Relaxed structures: Cs2CdS2

In Cs2CdS2, one S atom in 12 was replaced by P, Cl or Br. All runs used one cell of 30 atoms, in which the atoms and the lattice relaxed.

P substituting for S in Cs2CdS2 (Ibam), 1 in 12, spin-polarized, relaxed in HSE06:
30
Lattice="-3.7077 6.9773 -3.3979 -3.7993 -7.0283 -3.4032 -7.5046 -0.0432 13.5996" pbc="T T T"
Cd -7.463 -0.002 -5.09
Cs -5.006 -2.182 -3.381
P -6.073 1.378 -3.381
Cd -7.482 -0.038 -1.701
Cs -6.409 -5.047 0.032
Cs -2.537 -1.972 0.023
S -6.145 -1.476 0.005
S -8.932 1.276 0.009
S -1.404 1.365 0
S -5.094 5.582 -0.01
Cs -4.955 2.039 0.073
Cd -7.518 -0.086 1.694
Cs -8.796 -5.005 3.407
Cs -4.985 -2.153 3.394
S -8.894 -1.451 3.41
S -6.142 1.311 3.387
Cs -10.026 2.002 3.376
Cs -6.246 4.898 3.373
Cd -7.507 -0.065 5.096
Cs -12.422 2.009 6.723
S -9.94 -5.674 6.784
Cs -10.053 -2.096 6.803
S -13.603 -1.429 6.787
S -6.126 -1.427 6.806
S -8.877 1.332 6.786
Cs -8.665 4.89 6.786
Cd -7.516 -0.052 8.498
S -8.908 -1.403 10.204
Cs -9.948 2.098 10.189
Cd -7.501 -0.033 11.896

P substituting for S in Cs2CdS2 (Ibam), 1 in 12, spin-polarized, relaxed in PBEsol:
30
Lattice="-3.6256 6.889 -3.3438 -3.7142 -6.9385 -3.3484 -7.3387 -0.0428 13.3831" pbc="T T T"
Cd -7.288 0.013 -5
Cs -4.907 -2.147 -3.326
P -5.918 1.378 -3.327
Cd -7.304 -0.019 -1.68
Cs -6.254 -4.982 0.03
Cs -2.463 -1.958 0.028
S -5.995 -1.471 0.003
S -8.756 1.278 0.009
S -1.397 1.358 -0.001
S -5.001 5.499 -0.01
Cs -4.857 2.014 0.079
Cd -7.352 -0.084 1.667
Cs -8.614 -4.944 3.348
Cs -4.88 -2.118 3.339
S -5.991 1.313 3.336
Cs -9.796 1.973 3.325
Cs -6.087 4.839 3.312
S -8.719 -1.451 3.355
Cd -7.342 -0.068 5.016
Cs -12.159 1.982 6.613
S -9.699 -5.587 6.677
Cs -9.82 -2.07 6.697
S -13.289 -1.428 6.684
S -5.969 -1.428 6.698
S -8.7 1.33 6.679
Cs -8.484 4.827 6.677
Cd -7.349 -0.054 8.362
S -8.733 -1.404 10.041
Cs -9.72 2.062 10.026
Cd -7.335 -0.036 11.705

P substituting for S in Cs2CdS2 (Ibam), 1 in 12, spin-polarized, relaxed in r2SCAN:
30
Lattice="-3.6759 7.0057 -3.3865 -3.7726 -7.061 -3.3938 -7.4479 -0.0446 13.56" pbc="T T T"
Cd -7.401 0 -5.07
Cs -4.969 -2.193 -3.376
P -6.025 1.386 -3.37
Cd -7.417 -0.036 -1.699
Cs -6.352 -5.059 0.029
Cs -2.512 -1.991 0.023
S -6.096 -1.491 0.005
S -8.867 1.284 0.009
S -1.396 1.379 -0.001
S -5.057 5.598 -0.009
Cs -4.925 2.054 0.085
Cd -7.461 -0.091 1.69
Cs -8.737 -5.027 3.389
Cs -4.948 -2.169 3.389
S -8.83 -1.471 3.4
S -6.096 1.32 3.382
Cs -9.947 2.012 3.367
Cs -6.184 4.909 3.366
Cd -7.452 -0.071 5.082
Cs -12.337 2.023 6.695
S -9.862 -5.698 6.761
Cs -9.966 -2.121 6.784
S -13.497 -1.445 6.77
S -6.077 -1.445 6.787
S -8.816 1.338 6.767
Cs -8.604 4.896 6.77
Cd -7.46 -0.055 8.473
S -8.846 -1.417 10.176
Cs -9.865 2.113 10.16
Cd -7.445 -0.034 11.861

Cl substituting for S in Cs2CdS2 (Ibam), 1 in 12, spin-polarized, relaxed in HSE06 (doubtful: the result may have an error that comes from the set-up or the analysis):
30
Lattice="-3.8003 6.9189 -3.3323 -3.9901 -7.0228 -3.3409 -7.7918 -0.0924 13.3451" pbc="T T T"
Cd -7.931 -0.209 -4.8
Cl -5.367 1.737 -3.362
Cs -4.97 -1.944 -3.29
Cd -8.086 -0.335 -1.845
S -6.508 -1.506 -0.167
Cs -6.9 -5.065 -0.064
S -9.385 1.124 -0.136
S -5.694 5.331 -0.061
Cs -2.713 -2.003 -0.044
Cs -5.179 1.874 -0.047
S -1.33 1.414 0.159
Cd -7.911 -0.168 1.547
Cs -5.374 -2.266 3.238
S -6.492 1.218 3.222
Cs -9.228 -5.092 3.297
S -9.263 -1.525 3.31
Cs -10.434 1.881 3.295
Cs -6.683 4.774 3.329
Cd -7.818 -0.128 4.96
S -10.312 -5.717 6.706
Cs -10.326 -2.118 6.73
S -6.423 -1.496 6.666
S -9.141 1.276 6.674
Cs -12.769 1.909 6.696
Cs -8.986 4.817 6.737
S -14.037 -1.373 6.885
Cd -7.75 -0.091 8.381
S -9.08 -1.43 10.126
Cs -9.947 2.203 10.114
Cd -7.697 -0.037 11.822

Cl substituting for S in Cs2CdS2 (Ibam), 1 in 12, spin-polarized, relaxed in PBEsol (doubtful: the result may have an error that comes from the set-up or the analysis):
30
Lattice="-3.6986 6.8353 -3.2809 -3.8738 -6.9343 -3.2925 -7.5755 -0.0831 13.1473" pbc="T T T"
Cd -7.676 -0.189 -4.718
Cl -5.32 1.674 -3.316
Cs -4.834 -1.959 -3.247
Cd -7.812 -0.301 -1.824
S -6.275 -1.494 -0.151
Cs -6.685 -4.997 -0.05
S -9.118 1.144 -0.137
S -5.526 5.256 -0.057
Cs -2.642 -1.967 -0.032
Cs -5.021 1.851 -0.036
S -1.308 1.417 0.16
Cd -7.676 -0.154 1.528
Cs -8.97 -5.023 3.246
Cs -5.228 -2.226 3.206
S -6.283 1.232 3.186
Cs -10.133 1.867 3.244
S -9.025 -1.514 3.256
Cs -6.46 4.732 3.279
Cd -7.605 -0.119 4.891
S -10.002 -5.622 6.601
Cs -10.047 -2.085 6.625
S -6.226 -1.487 6.572
S -8.923 1.286 6.575
Cs -12.448 1.902 6.582
Cs -8.739 4.773 6.635
S -13.615 -1.367 6.769
Cd -7.544 -0.079 8.255
S -8.871 -1.414 9.975
Cs -9.713 2.162 9.95
Cd -7.492 -0.031 11.642

Cl substituting for S in Cs2CdS2 (Ibam), 1 in 12, spin-polarized, relaxed in r2SCAN (doubtful: the result may have an error that comes from the set-up or the analysis):
30
Lattice="-3.7552 6.945 -3.3201 -3.9403 -7.0527 -3.3384 -7.6986 -0.0821 13.3176" pbc="T T T"
Cd -7.818 -0.194 -4.774
Cl -5.36 1.702 -3.367
Cs -4.911 -1.983 -3.29
Cd -7.958 -0.317 -1.851
S -6.409 -1.518 -0.156
Cs -6.811 -5.07 -0.053
S -9.26 1.14 -0.137
S -5.609 5.336 -0.054
Cs -2.684 -2.025 -0.039
Cs -5.094 1.872 -0.037
S -1.315 1.438 0.163
Cd -7.805 -0.167 1.548
Cs -5.306 -2.277 3.246
S -6.405 1.235 3.223
Cs -9.114 -5.103 3.283
S -9.158 -1.537 3.303
Cs -10.3 1.905 3.28
Cs -6.57 4.793 3.329
Cd -7.729 -0.127 4.954
S -10.179 -5.725 6.682
Cs -10.219 -2.125 6.717
S -6.343 -1.502 6.66
S -9.047 1.297 6.657
Cs -12.636 1.941 6.658
Cs -8.874 4.842 6.733
S -13.868 -1.379 6.861
Cd -7.664 -0.078 8.363
S -8.996 -1.422 10.104
Cs -9.852 2.224 10.083
Cd -7.616 -0.021 11.794

Br substituting for S in Cs2CdS2 (Ibam), 1 in 12, spin-polarized, relaxed in HSE06 (doubtful: the result may have an error that comes from the set-up or the analysis):
30
Lattice="-3.772 6.9337 -3.3353 -4.0117 -7.068 -3.3535 -7.786 -0.109 13.3772" pbc="T T T"
Cd -7.895 -0.259 -4.812
Br -5.505 1.76 -3.38
Cs -4.979 -2.072 -3.302
Cd -8.064 -0.39 -1.849
S -6.496 -1.551 -0.155
S -9.362 1.078 -0.131
S -5.675 5.34 -0.053
Cs -6.875 -5.117 -0.042
Cs -2.798 -1.843 -0.042
Cs -5.189 1.899 0.044
S -1.318 1.4 0.161
Cd -7.896 -0.214 1.556
S -6.489 1.191 3.236
Cs -9.249 -5.152 3.301
Cs -5.372 -2.318 3.254
S -9.245 -1.567 3.325
Cs -10.389 1.861 3.281
Cs -6.647 4.781 3.347
Cd -7.806 -0.161 4.976
Cs -12.731 1.894 6.62
S -10.332 -5.773 6.709
Cs -10.321 -2.139 6.741
S -6.414 -1.523 6.689
S -9.125 1.256 6.684
Cs -8.956 4.807 6.753
S -13.992 -1.413 6.888
Cd -7.746 -0.112 8.4
S -9.072 -1.446 10.148
Cs -9.928 2.195 10.132
Cd -7.68 -0.063 11.847

Br substituting for S in Cs2CdS2 (Ibam), 1 in 12, spin-polarized, relaxed in PBEsol (doubtful: the result may have an error that comes from the set-up or the analysis):
30
Lattice="-3.6732 6.8462 -3.2852 -3.8991 -6.9768 -3.3071 -7.5687 -0.1002 13.1774" pbc="T T T"
Cd -7.656 -0.243 -4.735
Cs -4.839 -2.064 -3.26
Br -5.454 1.705 -3.327
Cd -7.806 -0.356 -1.834
S -6.278 -1.537 -0.146
S -9.112 1.093 -0.135
S -5.511 5.254 -0.055
Cs -6.667 -5.045 -0.035
Cs -2.718 -1.813 -0.031
Cs -5.023 1.867 0.051
S -1.297 1.406 0.159
Cd -7.668 -0.199 1.534
Cs -8.996 -5.083 3.244
Cs -5.232 -2.279 3.219
S -6.281 1.203 3.196
Cs -10.101 1.841 3.229
S -9.012 -1.556 3.27
Cs -6.427 4.733 3.296
Cd -7.595 -0.152 4.903
Cs -12.414 1.884 6.508
S -10.024 -5.677 6.598
Cs -10.036 -2.112 6.634
S -6.221 -1.517 6.591
S -8.909 1.264 6.583
Cs -8.707 4.759 6.648
S -13.574 -1.405 6.768
Cd -7.539 -0.104 8.272
S -8.863 -1.432 9.998
Cs -9.684 2.159 9.968
Cd -7.473 -0.055 11.665

Br substituting for S in Cs2CdS2 (Ibam), 1 in 12, spin-polarized, relaxed in r2SCAN (doubtful: the result may have an error that comes from the set-up or the analysis):
30
Lattice="-3.7237 6.9554 -3.3219 -3.9723 -7.1042 -3.3557 -7.6914 -0.1012 13.3466" pbc="T T T"
Cd -7.795 -0.259 -4.791
Br -5.504 1.746 -3.381
Cs -4.92 -2.107 -3.3
Cd -7.951 -0.383 -1.86
S -6.41 -1.572 -0.153
S -9.25 1.081 -0.136
Cs -6.8 -5.127 -0.039
Cs -2.769 -1.849 -0.039
Cs -5.099 1.882 0.042
S -5.589 5.334 -0.048
S -1.302 1.425 0.163
Cd -7.796 -0.219 1.554
S -6.403 1.196 3.235
Cs -9.144 -5.178 3.277
Cs -5.311 -2.341 3.26
S -9.142 -1.588 3.316
Cs -10.269 1.871 3.266
Cs -6.529 4.786 3.35
Cd -7.718 -0.168 4.966
Cs -12.604 1.918 6.586
S -10.207 -5.79 6.673
Cs -10.208 -2.158 6.728
S -6.337 -1.538 6.68
S -9.033 1.269 6.664
Cs -8.837 4.823 6.748
S -13.823 -1.425 6.859
Cd -7.659 -0.106 8.379
S -8.987 -1.442 10.126
Cs -9.822 2.219 10.095
Cd -7.593 -0.047 11.815
